Relaxed structures from a DFT study of these cases:
- atomic Si on the Al/Sc-terminated Al3Sc(111) surface; 1.1 Si atoms/nm²
- subsurface interstitial Si under the Al/Sc-terminated Al3Sc(111) surface; 1.1 Si atoms/nm²
- inward diffusion of Si at the Al/Sc-terminated Al3Sc(111) surface; 1.1 Si atoms/nm²
- outward diffusion of Si at the Al/Sc-terminated Al3Sc(111) surface; 1.1 Si atoms/nm²
- the transition state for diffusion of Si into the Al/Sc-terminated Al3Sc(111) surface; 1.1 Si atoms/nm²

They can include metastable forms, forms that only their symmetry keeps from distorting, and reference structures, such as a clean host or a free molecule. Many lattices were held, and may come from another functional. Learned potentials proposed many of the starting structures, and made any amorphous part.

A slab (54 Al, 18 Sc and 1 Si atoms), relaxed in rev-vdW-DF2 with the first 24 atoms held:
73
Lattice="10.0212 0 0 -5.0106 8.6786 0 0 0 25.3" pbc="T T F"
Sc 3.34 0 5.5
Al 8.351 0 5.5
Al 0.835 1.446 5.5
Al 5.846 1.446 5.5
Sc -1.67 2.893 5.5
Al 3.34 2.893 5.5
Al 0.835 4.339 5.5
Al 5.846 4.339 5.5
Al -1.67 5.786 5.5
Sc 3.34 5.786 5.5
Al -4.176 7.232 5.5
Al 0.835 7.232 5.5
Al 1.67 0 7.862
Sc 6.681 0 7.862
Al -0.835 1.446 7.862
Al 4.176 1.446 7.862
Sc 1.67 2.893 7.862
Al 6.681 2.893 7.862
Al -0.835 4.339 7.862
Al 4.175 4.339 7.862
Sc -3.34 5.786 7.862
Al 1.67 5.786 7.862
Al -0.835 7.232 7.862
Al 4.175 7.232 7.862
Sc 0.005 0.007 10.242
Al 5.018 0.003 10.234
Al 7.518 1.449 10.23
Al 2.503 1.455 10.246
Al 0.008 2.895 10.246
Sc 5.005 2.897 10.24
Al -2.506 4.347 10.234
Al 2.506 4.339 10.244
Sc 0.007 5.783 10.24
Al 5.016 5.789 10.232
Al -2.504 7.235 10.23
Al 2.506 7.238 10.232
Al 8.353 0.003 12.591
Al 5.845 1.449 12.592
Al 0.843 1.459 12.632
Al 3.324 2.897 12.627
Sc 8.341 2.897 12.615
Al 0.848 4.326 12.626
Al 5.844 4.334 12.596
Al -1.665 5.785 12.592
Sc 3.35 5.801 12.611
Al -4.172 7.234 12.591
Al 0.834 7.227 12.596
Sc -1.66 8.671 12.614
Sc 6.683 0.006 14.905
Sc -3.335 5.79 14.905
Al 4.197 1.435 14.981
Al 9.171 1.443 14.975
Al 6.697 2.896 15.043
Al -0.853 4.351 14.982
Al 4.194 4.36 14.977
Al 1.681 5.811 14.977
Al -0.838 7.247 15.041
Al 4.173 7.226 15.042
Al -3.333 8.663 14.975
Sc 1.677 2.902 15.099
Sc 0.051 0.087 17.338
Al 2.71 1.093 17.311
Al -0.407 2.893 17.31
Sc 4.914 2.896 17.329
Al 2.723 4.715 17.319
Sc 0.053 5.703 17.329
Al 7.408 4.355 17.519
Al 5.093 5.873 17.518
Al 2.542 7.347 17.518
Al 0.07 8.592 17.517
Al 7.411 1.437 17.564
Al -2.459 7.136 17.562
Si 1.68 2.909 18.6

A slab (54 Al, 18 Sc and 1 Si atoms), relaxed in rev-vdW-DF2 with the first 24 atoms held:
73
Lattice="10.0212 0 0 -5.0106 8.6786 0 0 0 25.3" pbc="T T F"
Sc 3.34 0 5.5
Al 8.351 0 5.5
Al 0.835 1.446 5.5
Al 5.846 1.446 5.5
Sc -1.67 2.893 5.5
Al 3.34 2.893 5.5
Al 0.835 4.339 5.5
Al 5.846 4.339 5.5
Al -1.67 5.786 5.5
Sc 3.34 5.786 5.5
Al -4.176 7.232 5.5
Al 0.835 7.232 5.5
Al 1.67 0 7.862
Sc 6.681 0 7.862
Al -0.835 1.446 7.862
Al 4.176 1.446 7.862
Sc 1.67 2.893 7.862
Al 6.681 2.893 7.862
Al -0.835 4.339 7.862
Al 4.175 4.339 7.862
Sc -3.34 5.786 7.862
Al 1.67 5.786 7.862
Al -0.835 7.232 7.862
Al 4.175 7.232 7.862
Sc 0.003 0 10.241
Al 5.018 0.001 10.236
Al 7.517 1.448 10.235
Al 2.503 1.453 10.237
Al 0.008 2.894 10.243
Sc 5.01 2.895 10.241
Al -2.507 4.346 10.243
Al 2.505 4.342 10.233
Sc 0.002 5.788 10.239
Al 5.018 5.787 10.237
Al -2.502 7.233 10.233
Al 2.503 7.238 10.236
Sc 3.34 0.001 12.603
Al 0.835 1.439 12.611
Al 5.848 1.443 12.599
Sc -1.667 2.897 12.615
Al 3.339 2.893 12.612
Al 0.841 4.339 12.605
Al 5.841 4.335 12.611
Al -1.671 5.79 12.605
Sc 3.343 5.786 12.603
Al -4.173 7.229 12.612
Al 0.834 7.229 12.614
Al 3.337 8.678 12.6
Sc 6.685 0.004 14.939
Sc 1.666 2.894 14.947
Sc -3.335 5.781 14.947
Al -0.836 1.45 14.982
Al 4.156 1.429 15.012
Al 6.687 2.893 14.982
Al -0.831 4.342 14.984
Al 4.158 4.362 15.011
Al 1.708 5.79 15.011
Al 4.172 7.205 15.012
Al -0.848 7.266 15.011
Al -3.31 8.673 15.011
Sc -0.011 0.026 17.314
Sc 5.041 2.894 17.314
Sc -0.011 5.764 17.322
Al 7.452 1.333 17.375
Al 0.119 2.896 17.377
Al -2.559 4.442 17.379
Al 2.548 1.428 17.478
Al 2.546 4.362 17.527
Al 4.976 5.812 17.478
Al 2.506 7.179 17.478
Al -2.503 7.277 17.528
Al -0.043 8.651 17.478
Si 8.341 2.868 19.142

A slab (54 Al, 18 Sc and 1 Si atoms), relaxed in rev-vdW-DF2 with the first 24 atoms held:
73
Lattice="10.0212 0 0 -5.0106 8.6786 0 0 0 25.3" pbc="T T F"
Sc 3.34 0 5.5
Al 8.351 0 5.5
Al 0.835 1.446 5.5
Al 5.846 1.446 5.5
Sc -1.67 2.893 5.5
Al 3.34 2.893 5.5
Al 0.835 4.339 5.5
Al 5.846 4.339 5.5
Al -1.67 5.786 5.5
Sc 3.34 5.786 5.5
Al -4.176 7.232 5.5
Al 0.835 7.232 5.5
Al 1.67 0 7.862
Sc 6.681 0 7.862
Al -0.835 1.446 7.862
Al 4.176 1.446 7.862
Sc 1.67 2.893 7.862
Al 6.681 2.893 7.862
Al -0.835 4.339 7.862
Al 4.175 4.339 7.862
Sc -3.34 5.786 7.862
Al 1.67 5.786 7.862
Al -0.835 7.232 7.862
Al 4.175 7.232 7.862
Sc -0.002 0.004 10.242
Al 5.024 0.007 10.227
Al 2.503 1.462 10.227
Al 7.519 1.45 10.238
Al 0.002 2.901 10.237
Sc 5.016 2.903 10.242
Al -2.505 4.343 10.238
Al 2.506 4.344 10.238
Sc 0.004 5.787 10.242
Al 5.012 5.789 10.237
Al -2.506 7.232 10.225
Al 2.51 7.239 10.237
Sc 3.345 0.012 12.553
Al 8.355 0.005 12.626
Al 5.863 1.447 12.597
Al 0.835 1.469 12.601
Sc -1.669 2.901 12.63
Al 3.33 2.909 12.598
Al 0.835 4.346 12.625
Al 5.846 4.343 12.633
Al -1.68 5.785 12.602
Sc 3.344 5.792 12.629
Al 0.85 7.244 12.6
Al 5.847 7.225 12.601
Al 1.665 0.014 14.872
Al 4.177 1.452 14.883
Al -0.828 7.242 14.874
Sc 6.681 0.012 14.981
Al -0.82 1.463 15.046
Sc 1.675 2.901 14.988
Al 6.681 2.884 15.038
Al 4.16 4.341 15.039
Al -0.842 4.353 15.045
Sc -3.33 5.812 15.01
Al 1.668 5.811 15.044
Al 4.184 7.237 15.045
Si -1.729 8.62 17.126
Sc 4.89 2.704 17.318
Sc -0.131 5.977 17.321
Sc -4.787 8.67 17.322
Al 7.616 1.486 17.491
Al -0.087 2.959 17.466
Al 7.49 4.221 17.462
Al 2.48 4.458 17.49
Al 4.913 5.713 17.464
Al 2.593 7.199 17.463
Al 5.578 0.001 18.221
Al 2.206 1.96 18.242
Al -2.834 6.673 18.338

A slab (54 Al, 18 Sc and 1 Si atoms), relaxed in rev-vdW-DF2 with the first 24 atoms held:
73
Lattice="10.0212 0 0 -5.0106 8.6786 0 0 0 25.3" pbc="T T F"
Sc 3.34 0 5.5
Al 8.351 0 5.5
Al 0.835 1.446 5.5
Al 5.846 1.446 5.5
Sc -1.67 2.893 5.5
Al 3.34 2.893 5.5
Al 0.835 4.339 5.5
Al 5.846 4.339 5.5
Al -1.67 5.786 5.5
Sc 3.34 5.786 5.5
Al -4.176 7.232 5.5
Al 0.835 7.232 5.5
Al 1.67 0 7.862
Sc 6.681 0 7.862
Al -0.835 1.446 7.862
Al 4.176 1.446 7.862
Sc 1.67 2.893 7.862
Al 6.681 2.893 7.862
Al -0.835 4.339 7.862
Al 4.175 4.339 7.862
Sc -3.34 5.786 7.862
Al 1.67 5.786 7.862
Al -0.835 7.232 7.862
Al 4.175 7.232 7.862
Al 5.019 0.001 10.247
Sc 10.017 0.003 10.24
Al 7.515 1.444 10.241
Al 2.506 1.454 10.235
Al 0.006 2.897 10.227
Sc 5.016 2.891 10.24
Al -2.504 4.346 10.227
Al 2.506 4.342 10.233
Sc 0.004 5.792 10.244
Al 5.018 5.79 10.235
Al -2.503 7.234 10.233
Al 2.503 7.24 10.248
Sc 3.331 0.004 12.615
Al 8.334 0.002 12.627
Al 0.838 1.445 12.592
Al 5.858 1.432 12.626
Sc -1.659 2.91 12.596
Al 3.35 2.89 12.601
Al 0.841 4.346 12.598
Al 5.844 4.341 12.592
Al -1.666 5.793 12.598
Sc 3.35 5.779 12.615
Al 5.839 7.238 12.602
Al 0.846 7.251 12.636
Al -0.815 1.474 14.939
Sc 1.673 2.898 14.91
Al 6.697 2.923 14.939
Sc -3.336 5.79 14.911
Al 1.673 0.004 15.048
Al 4.15 1.442 14.999
Al -0.837 4.334 15.014
Al 4.179 4.343 15.048
Al 1.691 5.772 14.987
Al -0.856 7.242 14.987
Al 4.186 7.206 15
Sc 6.696 0.023 15.108
Si 7.723 1.802 17.171
Sc 9.861 0.037 17.324
Sc 5.125 2.771 17.323
Sc 0.034 5.842 17.321
Al 2.671 6.894 17.392
Al -0.374 8.652 17.392
Al 2.385 1.463 17.51
Al 0.025 2.986 17.481
Al 2.567 4.238 17.55
Al -2.434 4.405 17.481
Al 5.088 5.688 17.51
Al -2.622 7.233 17.55
Al 6.802 0.207 18.805

A slab (54 Al, 18 Sc and 1 Si atoms), relaxed in rev-vdW-DF2 with the first 24 atoms held:
73
Lattice="10.0212 0 0 -5.0106 8.6786 0 0 0 25.3" pbc="T T F"
Sc 3.34 0 5.5
Al 8.351 0 5.5
Al 0.835 1.446 5.5
Al 5.846 1.446 5.5
Sc -1.67 2.893 5.5
Al 3.34 2.893 5.5
Al 0.835 4.339 5.5
Al 5.846 4.339 5.5
Al -1.67 5.786 5.5
Sc 3.34 5.786 5.5
Al -4.176 7.232 5.5
Al 0.835 7.232 5.5
Al 1.67 0 7.862
Sc 6.681 0 7.862
Al -0.835 1.446 7.862
Al 4.176 1.446 7.862
Sc 1.67 2.893 7.862
Al 6.681 2.893 7.862
Al -0.835 4.339 7.862
Al 4.175 4.339 7.862
Sc -3.34 5.786 7.862
Al 1.67 5.786 7.862
Al -0.835 7.232 7.862
Al 4.175 7.232 7.862
Al -0.22 2.846 10.052
Al 2.665 4.506 10.061
Al 2.515 1.434 10.231
Sc 10.012 0.005 10.268
Al 7.478 1.446 10.292
Sc 5.02 2.902 10.266
Al 7.485 4.387 10.282
Al 5.046 5.822 10.295
Al -2.488 7.25 10.26
Al 2.487 7.285 10.283
Al -0.014 8.674 10.263
Sc 0.041 5.722 10.408
Al 1.36 3.423 11.926
Al 8.282 0.007 12.688
Sc 3.292 0.086 12.699
Al 5.929 1.524 12.687
Sc -1.53 3.025 12.695
Al 5.873 4.4 12.69
Sc 3.158 5.724 12.698
Al -1.845 5.94 12.687
Al 5.735 7.195 12.684
Al 0.788 7.459 12.679
Al 0.68 1.168 12.848
Al 3.654 2.889 12.833
Si 0.418 5.068 13.299
Sc 1.592 3.038 14.838
Sc 6.642 0.111 15.1
Al 6.661 2.985 15.093
Al 4.118 4.441 15.15
Sc 6.605 5.877 15.095
Al -0.884 7.318 15.133
Al 4.109 7.297 15.103
Al 1.671 0.082 15.169
Al 4.109 1.493 15.169
Al -0.895 1.557 15.158
Al -0.977 4.384 15.327
Al 1.707 5.936 15.326
Sc 9.967 0.087 17.429
Sc 4.975 2.993 17.422
Sc -0.068 5.919 17.529
Al 4.935 0.124 17.632
Al 2.449 1.558 17.593
Al -0.031 2.993 17.637
Al 4.911 5.88 17.616
Al 7.496 1.586 17.65
Al 2.444 4.422 17.661
Al 7.453 4.436 17.701
Al 2.467 7.343 17.711
Al -2.559 7.363 17.668

A slab (54 Al, 18 Sc and 1 Si atoms), relaxed in rev-vdW-DF2 with the first 24 atoms held:
73
Lattice="10.0212 0 0 -5.0106 8.6786 0 0 0 25.3" pbc="T T F"
Sc 3.34 0 5.5
Al 8.351 0 5.5
Al 0.835 1.446 5.5
Al 5.846 1.446 5.5
Sc -1.67 2.893 5.5
Al 3.34 2.893 5.5
Al 0.835 4.339 5.5
Al 5.846 4.339 5.5
Al -1.67 5.786 5.5
Sc 3.34 5.786 5.5
Al -4.176 7.232 5.5
Al 0.835 7.232 5.5
Al 1.67 0 7.862
Sc 6.681 0 7.862
Al -0.835 1.446 7.862
Al 4.176 1.446 7.862
Sc 1.67 2.893 7.862
Al 6.681 2.893 7.862
Al -0.835 4.339 7.862
Al 4.175 4.339 7.862
Sc -3.34 5.786 7.862
Al 1.67 5.786 7.862
Al -0.835 7.232 7.862
Al 4.175 7.232 7.862
Al 5.014 0.003 10.234
Al 2.507 1.452 10.237
Al 7.521 1.454 10.235
Al 0.008 2.899 10.236
Sc 5.005 2.898 10.242
Al -2.504 4.349 10.236
Al 2.51 4.344 10.234
Sc 0.007 5.797 10.24
Al 5.015 5.79 10.237
Al -2.504 7.239 10.234
Al 2.506 7.237 10.234
Sc -5.003 8.676 10.242
Sc 3.343 0.005 12.618
Al 5.842 1.432 12.586
Al 0.855 1.456 12.596
Sc -1.653 2.923 12.61
Al 3.334 2.898 12.646
Al 0.858 4.358 12.584
Al 5.844 4.362 12.596
Al -1.665 5.815 12.584
Sc 3.343 5.791 12.618
Al -4.168 7.23 12.646
Al 0.841 7.242 12.627
Al 3.33 8.668 12.586
Al 9.23 1.34 14.827
Al 6.567 2.878 14.827
Si -0.786 4.424 14.805
Sc 6.704 0.04 14.999
Al 4.147 1.45 15.046
Sc 1.567 2.93 15.004
Al 4.164 4.35 15.039
Sc -3.256 5.715 15.003
Al 1.699 5.813 15.014
Al 4.193 7.208 15.046
Al -0.826 7.271 15.014
Al -3.325 8.674 15.039
Al 8.35 2.89 16.893
Sc -0.127 5.567 17.216
Sc 9.922 0.166 17.318
Sc 5.204 2.89 17.318
Al 2.599 1.395 17.456
Al 2.589 4.393 17.474
Al 4.92 5.841 17.456
Al 2.485 7.123 17.464
Al -2.502 7.331 17.474
Al -0.085 8.607 17.465
Al 7.223 0.94 18.286
Al 0.585 2.878 18.261
Al 7.211 4.838 18.262

A slab (54 Al, 18 Sc and 1 Si atoms), relaxed in rev-vdW-DF2 with the first 24 atoms held:
73
Lattice="10.0212 0 0 -5.0106 8.6786 0 0 0 25.3" pbc="T T F"
Sc 3.34 0 5.5
Al 8.351 0 5.5
Al 0.835 1.446 5.5
Al 5.846 1.446 5.5
Sc -1.67 2.893 5.5
Al 3.34 2.893 5.5
Al 0.835 4.339 5.5
Al 5.846 4.339 5.5
Al -1.67 5.786 5.5
Sc 3.34 5.786 5.5
Al -4.176 7.232 5.5
Al 0.835 7.232 5.5
Al 1.67 0 7.862
Sc 6.681 0 7.862
Al -0.835 1.446 7.862
Al 4.176 1.446 7.862
Sc 1.67 2.893 7.862
Al 6.681 2.893 7.862
Al -0.835 4.339 7.862
Al 4.175 4.339 7.862
Sc -3.34 5.786 7.862
Al 1.67 5.786 7.862
Al -0.835 7.232 7.862
Al 4.175 7.232 7.862
Sc 0.005 0.009 10.195
Al 2.526 1.459 10.236
Al 7.518 1.493 10.207
Al 0.001 2.917 10.236
Sc 5.014 2.893 10.249
Sc -0.002 5.789 10.249
Al 4.986 5.769 10.223
Al 2.502 7.202 10.222
Al -2.467 7.257 10.208
Al 5.034 0.002 10.289
Al -2.515 4.36 10.289
Al 2.512 4.351 10.291
Al 8.163 0.014 12.401
Al -4.071 7.081 12.404
Al 0.896 1.55 12.467
Al 3.337 2.913 12.647
Al 0.853 4.347 12.647
Al 5.818 1.443 12.657
Sc 8.359 2.865 12.702
Al 5.834 4.308 12.661
Al -1.661 5.761 12.657
Al 0.813 7.206 12.661
Sc -1.696 8.672 12.7
Sc 3.38 5.856 12.792
Al 4.91 8.519 14.3
Sc 1.582 2.743 14.983
Sc 6.523 5.925 14.994
Sc 1.868 8.614 14.994
Al 4.295 1.418 15.059
Al 6.581 2.965 15.057
Al 4.099 4.198 15.122
Al -0.922 4.432 15.057
Al 1.584 5.651 15.121
Al -0.726 7.184 15.059
Al 8.914 1.884 15.522
Al -2.834 8.663 15.513
Si 3.864 6.697 15.597
Sc 4.959 8.592 17.239
Sc 4.985 2.811 17.453
Sc -0.06 5.724 17.453
Al 2.468 4.277 17.568
Al 7.484 4.258 17.564
Al -0.057 8.612 17.563
Al 2.465 1.412 17.813
Al 7.464 1.359 17.802
Al -0.011 2.842 17.817
Al 4.969 5.68 17.786
Al -2.557 7.146 17.797
Al 2.432 7.144 17.786

A slab (54 Al, 18 Sc and 1 Si atoms), relaxed in rev-vdW-DF2 with the first 24 atoms held:
73
Lattice="10.0212 0 0 -5.0106 8.6786 0 0 0 25.3" pbc="T T F"
Sc 3.34 0 5.5
Al 8.351 0 5.5
Al 0.835 1.446 5.5
Al 5.846 1.446 5.5
Sc -1.67 2.893 5.5
Al 3.34 2.893 5.5
Al 0.835 4.339 5.5
Al 5.846 4.339 5.5
Al -1.67 5.786 5.5
Sc 3.34 5.786 5.5
Al -4.176 7.232 5.5
Al 0.835 7.232 5.5
Al 1.67 0 7.862
Sc 6.681 0 7.862
Al -0.835 1.446 7.862
Al 4.176 1.446 7.862
Sc 1.67 2.893 7.862
Al 6.681 2.893 7.862
Al -0.835 4.339 7.862
Al 4.175 4.339 7.862
Sc -3.34 5.786 7.862
Al 1.67 5.786 7.862
Al -0.835 7.232 7.862
Al 4.175 7.232 7.862
Sc 0.006 0.009 10.241
Al 5.014 0.007 10.238
Al 2.507 1.45 10.236
Al 7.517 1.453 10.237
Al 0.002 2.896 10.237
Sc 5.016 2.894 10.242
Al -2.501 4.346 10.238
Al 2.505 4.339 10.223
Sc -0.002 5.791 10.241
Al 5.025 5.792 10.228
Al -2.501 7.236 10.238
Al 2.503 7.248 10.227
Sc 3.344 0.009 12.629
Al 8.339 0.016 12.595
Al 0.834 1.444 12.63
Al 5.849 1.453 12.626
Sc -1.664 2.899 12.629
Al 3.334 2.891 12.596
Al 0.836 4.333 12.597
Al 5.862 4.35 12.604
Al -1.668 5.791 12.627
Sc 3.346 5.795 12.552
Al -4.155 7.23 12.597
Al 0.836 7.25 12.603
Al 4.177 4.345 14.876
Al 1.681 5.792 14.88
Al 4.184 7.249 14.874
Sc 6.689 0.006 14.987
Al 9.175 1.445 15.041
Al 4.175 1.463 15.043
Sc 1.68 2.908 14.989
Al 6.69 2.918 15.042
Al -0.819 4.345 15.043
Sc -3.342 5.795 14.997
Al -0.815 7.249 15.041
Al -3.331 8.668 15.041
Si 3.398 5.815 17.13
Sc 4.912 3.1 17.319
Sc 0.232 5.796 17.316
Sc 4.907 8.483 17.325
Al 4.936 0.081 17.46
Al 2.493 1.35 17.458
Al 7.51 1.567 17.492
Al -0.072 2.826 17.456
Al -2.388 4.304 17.463
Al -2.384 7.288 17.493
Al 2.22 3.842 18.247
Al 5.649 5.789 18.291
Al 2.209 7.756 18.256
